Relaxed surfaces of MnO2 (Fd-3m)

Miller indices refer to the conventional cell with roughly a = 8.1 Å. A slab's termination, or an adsorbate's site, needn't be the most stable one. Unless it was free, the lattice is the bulk crystal's, which may come from another functional.

A (100) slab with H2O added as an adsorbate (2 H, 8 Mn and 17 O atoms, net moment 24 μB), relaxed in r2SCAN+U with the first 6 atoms held:
27
Lattice="5.7063 0 0 0 5.7063 0 0 0 20.5649" pbc="T T F"
O 0.242 0 5.919
O 2.612 0.001 5.92
Mn 1.428 1.345 6.114
O 0.171 2.854 6.134
O 2.682 2.854 6.135
Mn 1.426 4.364 6.115
O 1.43 1.584 7.935
O 1.43 4.124 7.935
Mn 2.876 2.854 8
Mn 5.691 2.854 8.01
O 4.286 1.593 8.138
O 4.287 4.116 8.133
O 3.004 2.858 9.91
O 5.528 2.857 9.939
Mn 4.268 4.268 10.047
O 2.988 0.005 10.083
Mn 4.268 1.446 10.056
O 5.523 0.007 10.184
O 4.176 1.261 11.93
O 4.176 4.443 11.922
Mn 2.66 5.703 11.886
Mn 5.653 5.701 12.051
O 1.349 1.176 12.24
O 1.346 4.51 12.174
O 5.583 5.642 14.126
H 0.546 0.63 14.247
H 0.368 4.81 14.218

A (100) slab with H2O added as an adsorbate (2 H, 8 Mn and 17 O atoms, net moment 24 μB), relaxed in r2SCAN+U with the first 6 atoms held:
27
Lattice="5.7063 0 0 0 5.7063 0 0 0 20.5649" pbc="T T F"
O 0.242 0 5.919
O 2.612 0.001 5.92
Mn 1.428 1.345 6.114
O 0.171 2.854 6.134
O 2.682 2.854 6.135
Mn 1.426 4.364 6.115
O 1.428 1.583 7.934
O 1.427 4.124 7.934
Mn 2.876 2.854 8.002
Mn 5.691 2.852 8.005
O 4.284 1.595 8.124
O 4.285 4.113 8.135
O 5.534 2.847 9.946
O 2.997 2.85 9.91
Mn 4.271 1.421 10.041
Mn 4.278 4.278 10.045
O 2.973 5.705 10.094
O 5.498 5.705 10.177
H 1.32 2.106 11.647
O 4.151 1.273 11.903
O 4.155 4.445 11.924
Mn 2.699 5.689 11.912
Mn 5.588 0.009 12.187
O 1.351 1.288 12.175
O 1.36 4.587 12.276
O 5.304 0.058 13.957
H 0.059 5.031 14.384

A (100) slab with NH3 added as an adsorbate (3 H, 8 Mn, 1 N and 16 O atoms, net moment 24 μB), relaxed in r2SCAN+U with the first 6 atoms held:
28
Lattice="5.7063 0 0 0 5.7063 0 0 0 20.5649" pbc="T T F"
O 0.242 0 5.919
O 2.612 0.001 5.92
Mn 1.428 1.345 6.114
O 0.171 2.854 6.134
O 2.682 2.854 6.135
Mn 1.426 4.364 6.115
O 1.426 1.584 7.932
O 1.425 4.123 7.936
Mn 2.872 2.857 8.007
Mn 5.691 2.857 8.007
O 4.282 1.576 8.135
O 4.283 4.112 8.135
O 3.002 2.841 9.903
O 5.523 2.836 9.931
Mn 4.273 1.419 10.009
Mn 4.275 4.282 10.06
O 2.978 5.692 10.122
O 5.479 0.008 10.197
O 4.155 4.386 11.943
Mn 2.625 5.621 11.943
O 4.153 1.311 11.963
O 1.345 4.412 12.139
Mn 5.681 5.594 12.268
O 1.369 1.066 12.412
H 4.071 2.18 12.396
N 5.324 5.519 14.113
H 5.152 4.553 14.383
H 0.421 0.129 14.65

A (100) slab with NH3 added as an adsorbate (3 H, 8 Mn, 1 N and 16 O atoms, net moment 26 μB), relaxed in r2SCAN+U with the first 6 atoms held:
28
Lattice="5.7063 0 0 0 5.7063 0 0 0 20.5649" pbc="T T F"
O 0.242 0 5.919
O 2.612 0.001 5.92
Mn 1.428 1.345 6.114
O 0.171 2.854 6.134
O 2.682 2.854 6.135
Mn 1.426 4.364 6.115
O 1.423 1.587 7.934
O 1.423 4.126 7.932
Mn 2.864 2.854 8.01
Mn 5.688 2.855 8
O 4.272 1.599 8.137
O 4.27 4.122 8.123
O 3.027 2.874 9.934
O 5.558 2.874 9.91
O 5.544 0.014 10.005
Mn 4.295 1.427 10.035
Mn 4.282 4.306 9.999
O 3.061 0.007 10.131
Mn 0.223 5.605 11.921
O 4.408 1.315 11.969
O 4.448 4.437 11.993
O 1.542 1.31 12.083
Mn 3.078 0.04 12.226
H 0.129 2.289 12.991
O 1.629 4.715 12.987
H 1.628 3.72 13.052
N 1.123 2.102 13.19
H 1.164 1.525 14.032

A (100) slab with NH3 added as an adsorbate (3 H, 8 Mn, 1 N and 16 O atoms, net moment 24 μB), relaxed in r2SCAN+U with the first 6 atoms held:
28
Lattice="5.7063 0 0 0 5.7063 0 0 0 20.5649" pbc="T T F"
O 0.242 0 5.919
O 2.612 0.001 5.92
Mn 1.428 1.345 6.114
O 0.171 2.854 6.134
O 2.682 2.854 6.135
Mn 1.426 4.364 6.115
O 1.43 1.584 7.934
O 1.43 4.123 7.935
Mn 2.876 2.854 8
Mn 5.691 2.854 8.011
O 4.287 1.592 8.137
O 4.287 4.116 8.137
O 3.001 2.853 9.907
O 5.525 2.853 9.942
Mn 4.266 1.44 10.05
O 2.985 0 10.065
Mn 4.266 4.267 10.051
O 5.516 0 10.186
Mn 2.63 0.001 11.863
O 4.154 1.263 11.93
O 4.155 4.445 11.931
Mn 5.637 0.002 12.072
O 1.333 1.188 12.21
O 1.333 4.522 12.219
N 5.401 0.016 14.118
H 4.892 0.855 14.368
H 4.889 4.892 14.389
H 0.615 0.02 14.536

A (100) slab (8 Mn and 16 O atoms, net moment 24 μB), relaxed in r2SCAN+U with the first 6 atoms held:
24
Lattice="5.7063 0 0 0 5.7063 0 0 0 20.5649" pbc="T T F"
O 0.242 0 5.919
O 2.612 0.001 5.92
Mn 1.428 1.345 6.114
O 0.171 2.854 6.134
O 2.682 2.854 6.135
Mn 1.426 4.364 6.115
O 1.427 1.584 7.934
O 1.427 4.124 7.934
Mn 2.873 2.854 8.004
Mn 5.687 2.854 8.004
O 4.28 1.592 8.135
O 4.28 4.115 8.135
O 3.019 2.854 9.924
O 5.543 2.854 9.923
O 3.011 0 10.124
O 5.551 0.001 10.124
Mn 4.281 1.447 10.054
Mn 4.281 4.261 10.054
Mn 0.085 0.001 11.943
Mn 2.771 0.001 11.943
O 4.281 1.258 11.923
O 4.282 4.45 11.923
O 1.429 1.186 12.141
O 1.428 4.522 12.141
